Relaxed structures from a DFT study of these cases:
- an O vacancy with added N near the interface of amorphous SiO2 on amorphous InGaZnO4
- an O vacancy near the interface of amorphous SiO2 on amorphous InGaZnO4

They can include metastable forms and reference structures, such as a clean host or a free molecule. Learned potentials proposed many of the starting structures, and made any amorphous part.

A periodic cell (Ga20In20NO149Si35Zn20, net moment 1 μB), relaxed in r2SCAN:
245
Lattice="11 0 0 0 11 0 0 0 26.3236" pbc="T T T"
O 7.703 10.004 0.092
Si 9.378 10.05 0.091
O 9.945 0.501 0.345
O 7.014 1.849 0.322
O 4.631 3.101 0.373
In 4.6 5.213 0.398
O 1.366 7.598 0.431
Zn 9.047 2.085 0.621
Ga 6.413 0.181 0.733
Zn 0.236 5.934 0.678
O 2.216 10.641 0.813
O 2.087 2.731 0.903
O 9.305 6.1 1.078
O 9.91 9.037 1.27
N 6.322 8.146 1.382
In 8.395 7.659 1.991
Ga 0.72 8.643 2.017
O 8.988 3.211 2.182
In 1.904 1.031 2.251
O 0.856 4.856 2.293
Zn 2.616 3.964 2.4
O 4.2 5.264 2.49
O 6.276 10.957 2.52
Zn 5.136 9.231 2.647
O 2.422 8.251 2.836
Ga 10.57 3.633 2.948
O 5.972 2.836 3.15
O 10.723 7.444 3.155
O 0.773 10.27 3.155
O 3.704 10.697 3.237
O 0.412 2.055 3.333
O 3.103 2.437 3.518
Zn 7.813 2.435 3.478
Zn 3.61 6.941 3.608
Ga 5.546 4.535 3.67
O 8.068 8.567 3.846
O 6.988 5.657 3.931
In 5.026 1.153 3.976
Ga 2.366 9.705 4.019
Zn 7.458 10.351 4
Zn 0.647 5.973 4.074
O 8.614 0.86 4.325
O 5.049 8.11 4.283
O 10.268 4.502 4.593
In 10.715 0.605 4.697
O 2.416 6.053 4.853
In 9.879 8.218 4.892
Zn 6.759 7.374 4.979
Ga 2.6 2.195 5.291
O 6.094 10.836 5.3
O 1.809 0.559 5.388
O 4.763 4.569 5.366
In 8.316 4.93 5.456
O 7.279 3.109 5.576
O 2.671 9.005 5.678
O 10.635 9.839 5.831
O 4.333 1.91 5.93
O 8.587 6.93 5.959
Zn 4.948 9.282 5.952
O 0.205 6.969 6.08
Ga 3.182 5.003 6.24
O 1.882 3.575 6.317
In 8 1.271 6.432
O 10.182 1.834 6.375
Zn 10.866 3.648 6.378
Ga 1.896 7.549 6.505
Ga 5.618 3.464 6.674
O 6.198 7.931 6.952
In 1.992 10.481 7.223
O 9.449 4.747 7.334
O 3.033 6.405 7.402
O 8.193 10.47 7.444
Ga 9.992 6.61 7.508
O 6.165 1.799 7.637
O 6.612 4.886 7.6
O 4.228 10.123 7.592
Ga 4.536 0.935 7.669
Zn 10.056 9.828 7.703
O 4.036 3.926 7.878
Ga 7.519 8.814 7.887
O 2.762 1.284 8.142
O 1.565 8.608 8.147
Zn 5.654 6.574 8.344
O 9.223 8.117 8.312
Zn 10.403 1.659 8.406
Ga 2.416 3.053 8.421
O 8.517 2.21 8.48
O 0.358 10.99 8.505
Ga 7.96 4.018 8.605
O 0.579 3.254 8.769
O 0.365 6.149 8.764
Ga 6.812 1.46 9.43
In 2.281 6.959 9.377
O 4.349 7.613 9.477
O 6.839 9.091 9.594
O 5.022 0.701 9.7
Ga 10.768 4.676 9.655
In 4.754 9.595 9.74
Zn 4.843 4.105 9.817
O 6.627 3.299 9.922
O 8.934 4.897 9.937
Zn 0.934 9.656 9.992
O 3.141 3.034 10.223
O 6.265 6.081 10.403
O 3.461 5.554 10.56
O 2.84 10.115 10.739
O 7.669 0.692 10.864
In 8.357 9.619 10.901
O 10.304 10.326 10.858
In 3.144 1.126 10.959
O 1.378 8.003 11.069
Ga 7.911 5.844 11.21
O 0.526 4.979 11.318
Ga 4.762 6.723 11.295
O 9.77 2.522 11.412
Zn 2.352 4.256 11.505
O 8.949 7.3 11.655
Ga 10.57 0.898 11.819
In 7.741 2.664 11.811
O 1.27 1.601 11.95
O 4.757 8.493 12.022
O 5.708 2.499 12.337
In 0.13 6.912 12.333
Zn 10.574 3.844 12.608
O 7.6 4.648 12.582
In 2.689 8.934 12.71
O 7.572 9.474 12.828
O 3.597 1.103 13.042
O 4.558 5.714 13.053
O 9.919 0.066 13.406
O 2.443 4.162 13.439
O 2.179 6.867 13.369
Si 5.101 1.528 13.521
Zn 8.504 7.891 13.545
Ga 5.748 9.193 13.509
O 10.242 5.508 13.647
O 5.923 0.127 13.653
Zn 7.902 0.209 13.717
O 10.399 8.398 13.683
O 1.364 10.169 13.742
In 5.941 4.214 13.878
Si 3.104 5.62 13.868
In 1.896 2.023 13.979
O 8.209 2.109 13.999
O 10.853 2.692 14.134
Si 10.829 9.893 14.131
O 6.62 7.737 14.372
O 4.063 9.222 14.488
O 5.086 2.525 14.766
Si 9.458 2.558 14.962
Si 9.752 5.464 15.187
O 8.637 6.654 15.394
O 9.085 4.036 15.528
O 6.348 5.285 15.522
O 3.406 5.643 15.459
Si 6.981 6.722 15.599
O 10.373 10.036 15.698
O 2.078 2.011 15.966
Si 4.032 9.683 16.06
O 9.711 1.56 16.205
O 0.015 5.709 16.151
O 5.369 10.564 16.277
O 7.89 10.765 16.421
O 2.732 10.521 16.501
Si 9.493 0.017 16.63
O 4.397 3.724 17.009
Si 3.583 5.094 16.976
O 6.621 7.402 17.017
Si 2.451 1.005 17.139
O 4.175 8.43 17.056
Si 6.512 0.166 17.221
O 6.304 1.763 17.378
O 2.09 4.896 17.598
Si 0.589 5.492 17.633
Si 5.224 7.484 17.84
Si 4.96 2.527 17.905
O 4.429 6.089 17.943
O 3.773 1.429 18.002
O 1.252 0.925 18.229
O 9.89 10.782 18.168
O 0.624 6.961 18.317
O 10.602 4.537 18.499
O 6.509 10.506 18.702
Si 10.893 0.707 19.049
O 10.071 2.078 19.323
O 5.695 8.061 19.287
O 5.373 3.145 19.355
O 2.636 8.148 19.595
Si 1.23 7.355 19.744
Si 10.356 3.59 19.783
Si 5.898 9.574 19.866
O 4.394 10.01 20.317
O 3.142 3.877 20.501
O 0.213 8.338 20.529
O 0.212 10.991 20.453
Si 4.741 3.858 20.642
O 1.5 6.014 20.606
O 0.669 3.52 20.711
O 9.169 4.18 20.739
O 5.17 5.412 20.842
Si 3.352 8.899 20.848
Si 1.824 4.529 21.133
O 6.793 9.641 21.204
Si 0.603 9.702 21.327
O 4.067 7.746 21.747
O 2.189 9.656 21.676
O 5.149 3.039 21.967
Si 5.001 6.469 22.05
Si 8.878 3.951 22.316
O 6.493 6.951 22.38
O 7.737 2.829 22.463
O 6.115 0.727 22.679
O 1.96 4.649 22.747
O 10.822 9.748 22.719
Si 6.762 10.245 22.728
Si 6.259 2.31 22.868
O 8.936 7.902 22.93
O 10.244 3.554 23.077
O 8.383 5.303 23.118
O 8.32 10.45 23.163
O 4.345 5.689 23.35
Si 7.798 6.825 23.283
Si 9.465 9.355 23.459
O 6.001 9.298 23.773
Si 2.846 5.328 23.89
O 5.963 2.716 24.4
O 2.205 6.709 24.451
Si 10.631 3.648 24.653
O 0.909 2.693 24.897
O 7.441 6.913 24.879
O 9.799 9.309 25.032
O 2.985 4.215 25.126
O 2.906 9.265 25.149
O 3.055 1.212 25.207
O 10.807 5.168 25.225
O 9.222 3.253 25.417
Si 2.369 2.66 25.633
In 6.041 8.498 25.621
In 8.524 5.254 25.739
Si 2.592 7.74 25.66
Si 3.245 10.711 25.916
Si 6.066 2.988 25.977
O 6.603 4.539 26.236
O 4.083 7.147 26.166
O 4.86 10.515 26.271

A periodic cell (Ga20In20NO149Si35Zn20, charge +1), relaxed in r2SCAN:
245
Lattice="11 0 0 0 11 0 0 0 26.3236" pbc="T T T"
Si 9.335 10.151 0.075
O 4.048 7.025 0.212
O 7.647 9.966 0.236
O 9.746 0.632 0.38
O 6.792 1.952 0.396
Zn 0.44 5.727 0.517
O 1.367 7.546 0.456
Zn 8.852 2.238 0.603
O 4.718 3.741 0.648
O 2.156 2.499 0.7
Ga 6.309 0.243 0.771
O 2.155 10.435 0.797
O 9.502 6.032 0.855
N 5.215 7.783 0.877
O 10.13 9.164 1.123
In 5.619 5.668 1.308
Zn 2.894 3.866 1.942
Ga 0.976 8.829 1.858
In 9.094 7.585 1.964
In 1.93 1.004 2.217
O 8.978 3.299 2.192
O 0.953 4.751 2.171
Zn 4.611 9.154 2.44
O 6.055 10.713 2.475
O 4.035 5.273 2.737
O 2.601 8.372 2.818
Ga 10.63 3.597 2.881
O 10.882 7.511 3.149
O 0.762 10.274 3.133
O 5.902 2.674 3.195
O 6.671 5.526 3.235
O 0.388 1.991 3.254
O 3.546 10.789 3.263
O 3.079 2.479 3.446
O 8.085 8.532 3.426
Zn 7.792 2.521 3.457
Zn 3.545 6.919 3.745
Ga 5.317 4.306 3.756
Zn 7.466 10.301 3.786
Zn 0.745 5.892 3.897
In 5.039 0.997 4.045
Ga 2.268 9.784 4.14
O 8.54 0.863 4.194
O 5.035 8.153 4.225
Zn 6.701 7.236 4.303
O 10.345 4.506 4.531
In 10.636 0.602 4.622
In 9.774 8.106 4.894
O 2.315 6.102 4.997
Ga 2.572 2.143 5.197
O 6.272 10.766 5.305
O 1.728 0.505 5.396
O 8.224 6.834 5.418
O 7.278 3.158 5.506
O 4.787 4.589 5.482
In 8.408 4.857 5.5
O 2.524 8.947 5.71
O 10.23 9.873 5.71
O 4.275 1.802 5.895
Zn 5.159 9.179 5.993
O 0.054 6.993 6.173
In 7.936 1.178 6.328
O 10.098 1.859 6.285
O 1.894 3.503 6.301
Ga 3.156 4.951 6.324
Zn 10.907 3.635 6.356
Ga 1.816 7.462 6.528
Ga 5.658 3.504 6.772
O 6.219 7.945 7.124
O 9.505 4.809 7.321
In 2.063 10.428 7.274
O 2.941 6.343 7.474
O 4.266 10.091 7.528
O 6.183 1.82 7.564
O 6.673 4.881 7.646
Zn 10.013 9.843 7.648
Ga 4.564 0.908 7.668
Ga 10.134 6.563 7.74
O 8.122 10.589 7.706
O 4.04 3.879 7.905
Ga 7.495 8.87 8.006
O 9.2 8.085 8.142
O 2.796 1.225 8.208
O 1.534 8.564 8.201
Zn 10.387 1.627 8.319
O 0.345 10.966 8.411
O 8.541 2.234 8.454
Ga 2.432 2.992 8.457
Zn 5.768 6.586 8.457
Ga 7.981 4.01 8.669
O 0.587 3.205 8.757
O 0.427 6.076 8.939
Ga 6.922 1.406 9.366
In 2.339 6.95 9.45
O 4.378 7.604 9.535
O 5.118 0.665 9.632
Ga 10.813 4.551 9.781
O 6.896 9.03 9.751
In 4.81 9.578 9.781
O 6.652 3.251 9.92
Zn 4.872 4.06 9.893
O 8.983 4.932 9.94
Zn 0.944 9.633 9.987
O 3.158 3.011 10.251
O 6.312 6.069 10.447
O 3.529 5.521 10.611
O 2.876 10.109 10.726
O 10.348 10.366 10.834
O 7.718 0.703 10.876
In 3.154 1.107 10.977
In 8.403 9.662 11.019
O 1.414 8.011 11.114
Ga 7.962 5.852 11.258
O 9.79 2.568 11.409
O 0.583 4.939 11.404
Ga 4.809 6.713 11.357
Zn 2.414 4.236 11.572
O 8.993 7.311 11.695
Ga 10.592 0.933 11.819
In 7.742 2.638 11.831
O 1.293 1.625 11.961
O 4.79 8.501 12.056
O 5.706 2.529 12.35
In 0.178 6.913 12.379
O 7.64 4.63 12.6
Zn 10.562 3.855 12.672
In 2.719 8.942 12.75
O 7.629 9.486 12.939
O 3.614 1.109 13.053
O 4.607 5.723 13.102
O 9.938 0.081 13.392
O 2.221 6.868 13.399
Si 5.117 1.54 13.532
O 2.501 4.165 13.499
Ga 5.778 9.199 13.548
O 5.946 0.142 13.626
Zn 8.55 7.884 13.606
O 10.238 5.533 13.666
O 10.449 8.42 13.705
O 1.394 10.209 13.755
Zn 7.92 0.216 13.859
In 5.987 4.214 13.925
Si 3.15 5.63 13.917
In 1.915 2.023 13.999
O 8.231 2.127 14.04
Si 10.857 9.926 14.139
O 10.872 2.697 14.166
O 6.617 7.72 14.397
O 4.084 9.228 14.516
O 5.119 2.522 14.791
Si 9.48 2.585 15.002
Si 9.773 5.494 15.214
O 8.659 6.685 15.417
O 3.451 5.683 15.505
O 9.114 4.065 15.561
O 6.394 5.279 15.572
Si 6.998 6.729 15.634
O 10.386 10.081 15.704
O 2.119 2.043 15.977
O 0.055 5.754 16.142
Si 4.059 9.722 16.079
O 9.74 1.598 16.248
O 5.38 10.644 16.232
O 7.905 10.824 16.397
O 2.745 10.541 16.514
Si 9.515 0.052 16.652
Si 3.603 5.146 17.03
Si 2.471 1.028 17.148
O 4.399 3.764 17.076
O 6.662 7.419 17.051
O 4.249 8.505 17.111
Si 6.516 0.228 17.195
O 6.319 1.82 17.396
O 2.101 4.984 17.638
Si 0.599 5.573 17.64
Si 4.965 2.551 17.949
Si 5.274 7.526 17.884
O 3.792 1.437 18.02
O 4.46 6.143 17.986
O 1.257 0.964 18.218
O 9.898 10.818 18.195
O 0.606 7.06 18.289
O 10.595 4.622 18.492
O 6.49 10.535 18.654
Si 10.904 0.774 19.051
O 10.074 2.146 19.294
O 5.756 8.099 19.333
O 5.354 3.119 19.429
O 2.641 8.172 19.607
Si 1.192 7.452 19.726
Si 10.338 3.659 19.761
Si 5.911 9.639 19.856
O 4.405 10.016 20.338
O 3.106 4.057 20.403
O 0.257 0.113 20.477
O 0.204 8.478 20.493
O 1.369 6.11 20.602
O 0.638 3.605 20.708
Si 4.684 3.899 20.656
O 9.103 4.227 20.684
O 5.24 5.413 20.866
Si 3.369 8.898 20.865
Si 1.784 4.641 21.098
O 6.829 9.852 21.162
Si 0.643 9.805 21.324
O 2.22 9.684 21.69
O 4.056 7.725 21.772
O 4.913 3.087 22.039
Si 5.013 6.46 22.074
Si 8.809 4.064 22.262
O 6.489 7.007 22.407
O 7.496 3.184 22.522
O 1.97 4.758 22.698
O 10.886 9.861 22.735
Si 6.823 10.474 22.667
O 6.124 0.924 22.761
O 8.901 8.128 22.811
Si 6.091 2.511 22.972
O 10.133 3.476 22.971
O 8.393 10.712 23.039
O 8.555 5.502 23.083
Si 7.848 6.994 23.223
O 4.403 5.633 23.363
Si 9.463 9.556 23.376
O 6.133 9.463 23.702
Si 2.963 5.085 23.913
O 5.771 2.894 24.519
Si 10.57 3.464 24.533
O 0.739 2.389 24.774
O 2.997 3.717 24.804
O 2.39 6.353 24.776
O 7.575 7.067 24.843
O 9.665 9.476 24.969
O 2.916 0.924 25.054
O 10.912 4.962 25.105
O 3.006 9.044 25.157
O 9.143 3.201 25.296
Si 2.239 2.386 25.399
In 8.68 5.295 25.471
In 6.215 8.662 25.515
Si 2.663 7.578 25.787
Si 3.2 10.532 25.874
Si 5.97 3.251 26.082
O 6.887 4.62 26.26
O 4.808 10.542 26.253

A periodic cell (Ga20In20NO149Si35Zn20, charge +1), relaxed in r2SCAN:
245
Lattice="11 0 0 0 11 0 0 0 26.3236" pbc="T T T"
O 4.736 10.348 0.017
O 7.596 10.046 0.106
Si 9.274 10.109 0.101
O 6.692 1.926 0.446
O 1.426 7.495 0.449
O 9.731 0.574 0.493
Zn 0.416 5.769 0.547
Zn 8.803 2.175 0.647
O 4.623 3.779 0.582
Ga 6.241 0.182 0.73
O 2.143 2.508 0.754
O 2.058 10.421 0.814
In 5.381 5.84 0.91
O 9.51 6.002 0.955
O 9.925 9.058 1.19
N 6.518 7.625 1.281
In 8.606 7.53 1.932
Ga 0.792 8.691 1.883
Zn 3.008 3.869 1.973
In 1.916 0.975 2.217
O 9.043 3.245 2.234
O 1.056 4.761 2.189
O 6.184 10.768 2.517
Zn 5.72 8.818 2.584
O 4.319 5.376 2.696
Ga 10.715 3.62 2.874
O 2.422 8.199 2.859
O 10.742 7.426 3.06
O 6.005 2.797 3.232
O 0.735 10.201 3.199
O 0.445 2.006 3.299
O 3.493 10.907 3.277
Zn 7.862 2.499 3.526
O 3.159 2.557 3.468
Zn 3.663 6.97 3.669
Ga 5.571 4.491 3.794
Zn 0.819 5.974 3.845
O 8.086 8.555 3.756
In 5.022 1.1 3.976
O 7.038 5.613 3.977
Ga 2.376 9.665 3.98
Zn 7.53 10.362 3.96
O 8.615 0.888 4.33
O 5.143 8.143 4.303
O 10.417 4.525 4.53
In 10.733 0.618 4.687
In 9.945 8.22 4.808
O 2.418 6.158 4.943
Zn 6.845 7.342 5.018
Ga 2.627 2.248 5.203
O 6.184 10.848 5.304
In 8.468 4.925 5.388
O 1.743 0.675 5.49
O 4.798 4.6 5.469
O 7.337 3.161 5.625
O 2.704 9.062 5.679
O 10.472 9.89 5.816
O 4.326 1.888 5.936
O 8.639 6.943 5.913
Zn 5.008 9.311 5.957
O 0.218 7.082 6.11
O 1.934 3.589 6.342
Zn 10.939 3.686 6.34
Ga 3.196 5.026 6.284
In 7.989 1.274 6.425
O 10.16 1.889 6.367
Ga 1.946 7.557 6.459
Ga 5.671 3.514 6.74
O 6.237 7.957 6.956
In 2.05 10.53 7.229
O 9.504 4.78 7.321
O 3.075 6.45 7.429
Ga 10.02 6.663 7.498
O 6.191 1.845 7.65
O 4.293 10.154 7.579
O 8.147 10.569 7.617
Ga 4.568 0.973 7.672
O 6.625 4.923 7.686
Zn 10.037 9.874 7.694
O 4.068 3.944 7.927
Ga 7.523 8.855 7.925
O 1.611 8.677 8.173
O 2.814 1.276 8.28
O 9.231 8.158 8.313
Zn 10.431 1.712 8.363
Ga 2.457 3.071 8.444
Zn 5.649 6.596 8.351
O 0.359 0.032 8.488
O 8.559 2.241 8.501
Ga 8.001 4.046 8.61
O 0.619 3.278 8.787
O 0.381 6.198 8.772
Ga 6.89 1.437 9.43
In 2.299 6.993 9.375
O 4.375 7.633 9.489
Ga 10.792 4.713 9.644
O 6.854 9.034 9.646
O 5.106 0.69 9.715
Zn 4.906 4.136 9.844
In 4.785 9.606 9.761
O 8.956 4.938 9.942
Zn 0.955 9.651 9.941
O 6.683 3.273 9.951
O 3.198 3.075 10.258
O 6.227 6.025 10.444
O 3.43 5.607 10.582
O 2.852 10.124 10.725
O 10.335 10.322 10.805
O 7.733 0.676 10.912
In 3.152 1.138 10.899
In 8.408 9.537 10.914
O 1.371 8.04 11.075
Ga 7.903 5.861 11.211
O 0.531 4.997 11.321
Ga 4.746 6.737 11.322
O 9.794 2.543 11.389
Zn 2.365 4.281 11.515
O 8.925 7.332 11.656
Ga 10.582 0.906 11.767
In 7.772 2.706 11.812
O 1.28 1.602 11.912
O 4.752 8.505 12.04
In 0.154 6.917 12.347
O 5.739 2.519 12.362
Zn 10.603 3.851 12.608
O 7.614 4.676 12.6
In 2.685 8.967 12.719
O 7.569 9.461 12.842
O 3.607 1.101 12.999
O 4.543 5.716 13.072
O 9.9 0.058 13.328
O 2.416 4.175 13.447
O 2.175 6.884 13.377
Si 5.096 1.522 13.508
Ga 5.73 9.19 13.539
O 5.927 0.128 13.643
Zn 7.9 0.224 13.618
O 10.233 5.514 13.633
Zn 8.5 7.883 13.584
O 10.393 8.409 13.657
O 1.341 10.206 13.735
In 1.892 2.005 13.945
In 5.944 4.246 13.877
Si 3.086 5.625 13.892
O 8.2 2.097 13.977
O 10.839 2.671 14.114
Si 10.805 9.911 14.108
O 6.61 7.736 14.385
O 4.047 9.231 14.499
O 5.066 2.546 14.74
Si 9.446 2.547 14.951
Si 9.741 5.456 15.176
O 8.628 6.654 15.378
O 9.057 4.029 15.489
O 6.341 5.286 15.537
O 3.393 5.644 15.478
Si 6.972 6.725 15.624
O 10.303 10.049 15.653
O 2.129 2.019 15.917
O 0.001 5.679 16.137
Si 4.017 9.697 16.078
O 9.684 1.554 16.193
O 5.34 10.606 16.257
O 2.699 10.517 16.498
O 7.853 10.768 16.472
Si 9.456 0.014 16.637
O 4.373 3.737 17.049
Si 3.557 5.11 17.01
O 6.619 7.404 17.038
Si 2.439 1.015 17.117
O 4.19 8.456 17.08
Si 6.467 0.189 17.241
O 6.274 1.79 17.378
O 2.058 4.93 17.616
Si 0.543 5.497 17.642
Si 4.93 2.529 17.942
Si 5.223 7.5 17.874
O 3.751 1.419 17.996
O 4.419 6.109 17.957
O 1.209 0.993 18.16
O 9.906 10.757 18.153
O 0.535 6.984 18.284
O 10.55 4.531 18.489
O 6.403 10.537 18.72
Si 10.887 0.72 19.024
O 10.016 2.06 19.288
O 5.699 8.077 19.317
O 5.322 3.085 19.416
O 2.566 8.086 19.614
Si 1.117 7.368 19.731
Si 10.293 3.569 19.768
Si 5.821 9.604 19.9
O 4.295 9.955 20.332
O 0.286 0.025 20.415
O 3.078 3.989 20.401
O 0.124 8.389 20.495
O 1.295 6.008 20.577
O 0.611 3.494 20.686
Si 4.656 3.839 20.667
O 9.074 4.12 20.711
O 5.21 5.351 20.87
Si 3.291 8.814 20.878
Si 1.74 4.55 21.086
O 6.691 9.774 21.242
Si 0.571 9.724 21.315
O 2.135 9.565 21.72
O 4.022 7.655 21.758
O 4.904 2.999 22.027
Si 4.98 6.395 22.084
Si 8.774 3.96 22.294
O 6.458 6.935 22.413
O 7.479 3.041 22.543
O 1.908 4.665 22.68
O 10.762 9.852 22.684
Si 6.696 10.351 22.779
O 6.02 0.821 22.868
O 8.873 8.036 22.884
Si 6.05 2.418 23
O 10.101 3.384 23.018
O 8.51 5.401 23.071
O 8.269 10.595 23.126
Si 7.811 6.887 23.248
O 4.341 5.559 23.348
Si 9.398 9.489 23.422
O 6.019 9.33 23.809
Si 2.878 5.062 23.895
O 5.725 2.864 24.531
Si 10.534 3.402 24.582
O 2.273 6.368 24.66
O 0.708 2.333 24.844
O 2.919 3.721 24.826
O 7.519 6.933 24.854
O 9.715 9.473 25.001
O 2.954 0.932 25.142
O 10.867 4.906 25.148
O 2.795 9.1 25.071
O 9.11 3.144 25.359
Si 2.218 2.373 25.454
In 8.668 5.261 25.583
In 6.098 8.486 25.641
Si 2.663 7.579 25.674
Si 3.12 10.479 25.908
Si 5.916 3.224 26.094
O 4.198 7.244 26.163
O 6.85 4.559 26.299

A periodic cell (Ga20In20NO149Si35Zn20, charge +1), relaxed in r2SCAN:
245
Lattice="11 0 0 0 11 0 0 0 26.3236" pbc="T T T"
N 4.521 7.268 0.051
Si 9.345 10.072 0.103
O 7.662 9.827 0.235
O 6.863 1.853 0.366
O 9.723 0.535 0.529
Zn 0.467 5.763 0.506
Zn 8.889 2.182 0.626
O 4.723 3.53 0.583
O 1.558 7.492 0.562
Ga 6.365 0.14 0.735
O 2.095 2.547 0.716
O 9.523 6.037 0.825
O 2.359 10.492 0.867
In 5.33 5.543 1.037
O 10.159 9.036 1.094
O 5.26 8.081 1.17
In 8.999 7.536 1.955
Ga 0.906 8.712 1.966
Zn 2.647 3.872 2.066
In 1.898 1.007 2.214
O 8.923 3.321 2.175
O 0.841 4.784 2.223
O 5.997 10.77 2.464
O 3.869 5.267 2.642
Zn 4.502 9.279 2.579
Ga 10.545 3.605 2.917
O 6.469 5.617 2.897
O 2.53 8.398 2.92
O 0.711 10.282 3.124
O 0.344 2.003 3.242
O 5.855 2.728 3.181
O 10.803 7.489 3.179
Zn 7.738 2.561 3.443
O 8.035 8.567 3.382
O 3.502 10.828 3.397
O 3.016 2.484 3.477
Ga 5.238 4.378 3.63
Zn 3.493 6.916 3.733
Zn 7.432 10.333 3.745
Zn 0.646 5.885 3.984
In 5.035 1.052 4.052
Zn 6.618 7.212 4.075
O 8.497 0.895 4.16
Ga 2.182 9.829 4.206
O 4.972 8.15 4.265
In 10.578 0.607 4.596
O 10.277 4.479 4.587
In 9.656 8.095 4.908
O 2.275 6.091 5.002
Ga 2.538 2.12 5.223
O 8.116 6.75 5.212
O 6.263 10.779 5.299
O 1.658 0.503 5.434
O 4.782 4.613 5.408
O 7.242 3.124 5.49
In 8.338 4.836 5.652
O 10.065 9.893 5.685
O 2.433 8.954 5.752
O 4.261 1.827 5.91
Zn 5.182 9.159 5.999
O 10.998 7.003 6.165
In 7.906 1.146 6.306
O 10.058 1.842 6.286
O 1.885 3.496 6.327
Ga 3.161 4.954 6.303
Zn 10.886 3.614 6.363
Ga 1.773 7.445 6.533
Ga 5.626 3.471 6.707
O 6.241 7.941 7.148
In 2.058 10.41 7.317
O 9.525 4.819 7.372
O 2.902 6.329 7.472
O 4.26 10.073 7.519
O 6.175 1.809 7.559
O 6.7 4.852 7.589
Zn 9.978 9.869 7.632
Ga 4.568 0.886 7.68
Ga 10.146 6.577 7.774
O 8.071 10.621 7.778
O 4.05 3.889 7.87
O 9.184 8.095 8.108
Ga 7.479 8.885 8.054
O 2.796 1.219 8.211
O 1.499 8.543 8.232
Zn 10.373 1.623 8.32
Ga 2.425 2.995 8.419
O 0.321 10.957 8.412
O 8.539 2.236 8.47
Zn 5.784 6.575 8.458
Ga 7.949 3.989 8.706
O 0.578 3.196 8.753
O 0.42 6.075 8.972
Ga 6.942 1.364 9.342
In 2.341 6.939 9.457
O 4.379 7.586 9.528
O 5.122 0.638 9.627
Ga 10.797 4.534 9.783
O 6.895 9 9.801
In 4.809 9.557 9.812
O 6.63 3.224 9.915
Zn 4.858 4.036 9.884
O 8.968 4.917 9.958
Zn 0.92 9.603 9.995
O 3.145 3.004 10.22
O 6.313 6.047 10.436
O 3.525 5.503 10.607
O 2.864 10.096 10.717
O 10.343 10.351 10.848
O 7.711 0.685 10.877
In 3.133 1.098 10.949
O 1.415 7.996 11.129
In 8.401 9.656 11.06
Ga 7.956 5.84 11.275
O 9.776 2.55 11.412
O 0.573 4.92 11.405
Ga 4.809 6.69 11.352
Zn 2.402 4.215 11.559
O 8.989 7.298 11.709
Ga 10.583 0.92 11.83
In 7.729 2.611 11.832
O 1.283 1.62 11.949
O 4.788 8.485 12.045
O 5.693 2.515 12.342
In 0.181 6.895 12.389
O 7.631 4.606 12.602
Zn 10.548 3.841 12.671
In 2.714 8.931 12.749
O 3.602 1.086 13.025
O 7.638 9.473 12.981
O 4.606 5.702 13.091
O 9.933 0.067 13.406
O 2.221 6.849 13.398
Si 5.102 1.515 13.513
O 2.501 4.144 13.484
Ga 5.777 9.174 13.544
O 5.936 0.12 13.605
Zn 8.559 7.865 13.623
O 10.238 5.517 13.672
O 10.458 8.408 13.719
O 1.395 10.207 13.751
Zn 7.906 0.198 13.92
In 5.975 4.183 13.922
Si 3.149 5.607 13.906
In 1.911 2.003 13.987
O 8.223 2.112 14.048
Si 10.862 9.918 14.149
O 10.867 2.681 14.161
O 6.599 7.672 14.372
O 4.082 9.205 14.504
O 5.1 2.487 14.779
Si 9.477 2.573 15.002
Si 9.772 5.479 15.219
O 8.653 6.668 15.411
O 3.454 5.656 15.492
O 9.111 4.052 15.563
O 6.399 5.24 15.568
Si 6.989 6.697 15.617
O 10.41 10.078 15.72
O 2.118 2.021 15.963
Si 4.06 9.696 16.069
O 0.049 5.738 16.151
O 5.392 10.607 16.212
O 9.746 1.595 16.253
O 7.919 10.814 16.364
O 2.75 10.52 16.501
Si 9.528 0.05 16.659
Si 3.604 5.112 17.014
O 6.652 7.396 17.027
Si 2.471 1.007 17.135
O 4.404 3.733 17.052
O 4.242 8.476 17.096
Si 6.525 0.199 17.173
O 6.32 1.788 17.379
O 2.105 4.939 17.622
Si 0.615 5.561 17.642
Si 4.967 2.523 17.931
Si 5.267 7.495 17.866
O 3.793 1.411 18.005
O 4.456 6.111 17.971
O 1.255 0.944 18.202
O 9.884 10.838 18.21
O 0.668 7.059 18.26
O 10.612 4.641 18.525
O 6.519 10.492 18.621
Si 10.915 0.779 19.061
O 10.112 2.163 19.322
O 5.764 8.06 19.31
O 5.353 3.101 19.404
O 2.698 8.17 19.591
Si 1.244 7.46 19.7
Si 10.368 3.677 19.798
Si 5.962 9.594 19.832
O 3.132 4.069 20.437
O 0.25 8.491 20.447
O 4.474 9.996 20.352
O 0.286 0.117 20.482
Si 4.714 3.888 20.644
O 1.404 6.126 20.586
O 0.666 3.632 20.748
O 9.132 4.243 20.722
O 5.298 5.395 20.835
Si 3.422 8.884 20.86
Si 1.816 4.673 21.125
O 6.927 9.772 21.105
Si 0.687 9.798 21.309
O 2.266 9.677 21.67
O 4.099 7.698 21.76
O 4.958 3.063 22.013
Si 5.072 6.438 22.046
Si 8.836 4.058 22.298
O 6.546 6.983 22.385
O 7.536 3.154 22.534
O 6.18 0.87 22.61
Si 6.887 10.422 22.6
O 1.999 4.843 22.724
O 10.934 9.816 22.721
Si 6.131 2.44 22.92
O 8.95 8.087 22.876
O 10.163 3.479 23.002
O 8.448 10.681 22.996
O 8.559 5.475 23.155
O 4.477 5.596 23.33
Si 7.862 6.981 23.271
Si 9.513 9.537 23.378
O 6.189 9.428 23.637
Si 3.035 5.105 23.921
O 5.796 2.718 24.479
Si 10.63 3.469 24.555
O 0.804 2.39 24.752
O 3.043 3.739 24.802
O 2.587 6.367 24.859
O 7.535 7.054 24.883
O 9.735 9.522 24.967
O 2.999 0.978 25.09
O 10.971 4.968 25.116
O 2.938 9.1 25.151
O 9.226 3.174 25.347
Si 2.286 2.422 25.422
In 6.088 8.593 25.449
In 8.662 5.238 25.498
Si 2.832 7.62 25.848
Si 3.273 10.561 25.861
Si 6.005 3.112 26.031
O 4.915 10.468 26.099
O 6.842 4.535 26.161
